Relaxed structures: P63/mmc Nd(0001) on P63mc ZnO(0001)B

3 cells of Nd(0001) on 4 of ZnO(0001)B, with [01-10] along [11-20]; the film is strained by +1.1% and +1.1% in the plane and −1.6% along its normal. The learned potential PET-MAD placed the film on the substrate, for up to three pairs of terminations. DFT then relaxed up to 6 Å on each side of the interface, with the rest of the substrate held and the rest of the film rigid, and the same atoms of each slab alone.

The interface (Nd12O36Zn36), relaxed in r2SCAN+rVV10:
84
Lattice="6.4641 0 0 3.232 5.5981 0 0 0 46.08" pbc="T T F"
Zn 3.262 1.895 7.045
Zn 6.437 1.898 7.051
Zn 4.85 4.635 7.05
O 1.617 0.942 7.305
O 4.85 0.963 7.318
O 3.241 3.739 7.318
O 6.46 3.741 7.322
Zn 4.848 0.887 9.252
Zn 3.189 3.76 9.256
Zn 6.507 3.761 9.259
Zn 1.617 0.937 9.389
O 3.239 1.874 9.932
O 6.459 1.873 9.932
O 4.848 4.663 9.932
O 8.081 4.67 9.97
Zn 3.232 1.866 11.907
Zn 6.464 1.866 11.907
Zn 4.848 4.665 11.907
Zn 8.08 4.665 11.907
O 1.616 0.933 12.532
O 4.848 0.933 12.532
O 3.232 3.732 12.532
O 6.464 3.732 12.532
Zn 1.616 0.933 14.508
Zn 4.848 0.933 14.508
Zn 3.232 3.732 14.508
Zn 6.464 3.732 14.508
O 3.232 1.866 15.133
O 6.464 1.866 15.133
O 4.848 4.665 15.133
O 8.08 4.665 15.133
Zn 3.232 1.866 17.109
Zn 6.464 1.866 17.109
Zn 4.848 4.665 17.109
Zn 8.08 4.665 17.109
O 1.616 0.933 17.734
O 4.848 0.933 17.734
O 3.232 3.732 17.734
O 6.464 3.732 17.734
Zn 1.616 0.933 19.71
Zn 4.848 0.933 19.71
Zn 3.232 3.732 19.71
Zn 6.464 3.732 19.71
O 3.232 1.866 20.335
O 6.464 1.866 20.335
O 4.848 4.665 20.335
O 8.08 4.665 20.335
Zn 3.232 1.866 22.311
Zn 6.464 1.866 22.311
Zn 4.848 4.665 22.311
Zn 8.08 4.665 22.311
O 1.616 0.933 22.936
O 4.848 0.933 22.936
O 3.232 3.732 22.936
O 6.464 3.732 22.936
Zn 1.618 0.912 24.886
Zn 4.871 0.942 24.884
Zn 3.215 3.745 24.884
Zn 6.466 3.731 24.89
O 3.236 1.867 25.5
O 6.485 1.87 25.589
O 4.845 4.646 25.585
O 8.068 4.679 25.588
Zn 3.247 1.868 27.419
Zn 6.556 1.839 27.517
Zn 4.785 4.6 27.513
Zn 8.06 4.75 27.517
O 1.699 0.891 28.203
O 4.853 1.011 28.233
O 3.16 3.695 28.202
O 6.47 3.727 28.447
Nd 2.711 0.033 30.202
Nd 5.188 2.253 30.278
Nd 2.012 3.295 30.259
Zn 3.328 5.574 31.454
Nd 4.413 0.041 33.508
Nd 1.223 1.811 33.53
Nd 4.478 3.771 33.518
Nd 5.614 1.84 36.561
Nd 2.382 3.706 36.561
Nd 5.614 5.572 36.561
Nd 1.298 1.841 39.339
Nd 4.53 3.707 39.339
Nd 7.763 5.573 39.339

The strained slab of P63/mmc Nd(0001) alone (Nd12), relaxed in r2SCAN+rVV10:
12
Lattice="6.4641 0 0 3.232 5.5981 0 0 0 21.6" pbc="T T F"
Nd 5.971 1.829 6.365
Nd 2.75 3.717 6.363
Nd 5.996 5.564 6.366
Nd 1.673 1.823 9.176
Nd 4.916 3.699 9.186
Nd 8.136 5.567 9.21
Nd 5.985 1.828 12.306
Nd 2.753 3.694 12.306
Nd 5.986 5.56 12.306
Nd 1.67 1.828 15.083
Nd 4.902 3.694 15.083
Nd 8.134 5.561 15.083

The interface (Nd12O36Zn36), relaxed in r2SCAN+rVV10:
84
Lattice="6.4641 0 0 3.232 5.5981 0 0 0 48" pbc="T T F"
O 6.467 0.006 7.365
Zn 1.461 0.849 8.393
Zn 5.008 0.847 8.391
Zn 3.236 3.92 8.389
O 3.234 1.876 8.824
Zn 6.466 3.741 9.028
O 6.465 1.903 9.284
O 4.874 4.66 9.289
O 8.056 4.659 9.287
Zn 3.234 1.869 10.903
Zn 6.466 1.839 11.234
Zn 4.822 4.685 11.238
Zn 8.108 4.684 11.236
O 1.668 0.968 11.77
O 4.8 0.967 11.768
O 3.234 3.676 11.769
O 6.465 3.735 11.805
Zn 1.616 0.933 13.749
Zn 4.848 0.933 13.749
Zn 3.232 3.732 13.749
Zn 6.464 3.732 13.749
O 3.232 1.866 14.374
O 6.464 1.866 14.374
O 4.848 4.665 14.374
O 8.08 4.665 14.374
Zn 3.232 1.866 16.35
Zn 6.464 1.866 16.35
Zn 4.848 4.665 16.35
Zn 8.08 4.665 16.35
O 1.616 0.933 16.975
O 4.848 0.933 16.975
O 3.232 3.732 16.975
O 6.464 3.732 16.975
Zn 1.616 0.933 18.951
Zn 4.848 0.933 18.951
Zn 3.232 3.732 18.951
Zn 6.464 3.732 18.951
O 3.232 1.866 19.576
O 6.464 1.866 19.576
O 4.848 4.665 19.576
O 8.08 4.665 19.576
Zn 3.232 1.866 21.552
Zn 6.464 1.866 21.552
Zn 4.848 4.665 21.552
Zn 8.08 4.665 21.552
O 1.616 0.933 22.177
O 4.848 0.933 22.177
O 3.232 3.732 22.177
O 6.464 3.732 22.177
Zn 1.616 0.933 24.153
Zn 4.848 0.933 24.153
Zn 3.232 3.732 24.153
Zn 6.464 3.732 24.153
O 3.232 1.866 24.778
O 6.464 1.866 24.778
O 4.848 4.665 24.778
O 8.08 4.665 24.778
Zn 3.248 1.871 26.737
Zn 6.436 1.901 26.739
Zn 4.857 4.619 26.74
Zn 8.081 4.665 26.722
O 1.602 0.924 27.3
O 4.853 0.931 27.393
O 3.226 3.729 27.392
O 6.477 3.741 27.462
Zn 1.529 0.875 29.188
Zn 4.798 0.718 29.344
Zn 3.009 3.775 29.346
Zn 6.818 3.976 29.4
O 3.211 1.838 30.033
O 4.734 4.674 30.117
O 6.427 1.699 30.175
Nd 5.109 2.969 31.715
Nd 1.906 1.169 32.004
Nd 8.451 4.901 32.12
Nd 6.187 1.138 34.94
Nd 2.982 2.953 34.914
Nd 6.125 4.824 34.911
Nd 4.064 1.105 37.906
Nd 7.296 2.971 37.906
Nd 4.064 4.837 37.906
Nd 6.213 1.105 40.683
Nd 2.981 2.971 40.683
Nd 6.213 4.838 40.683
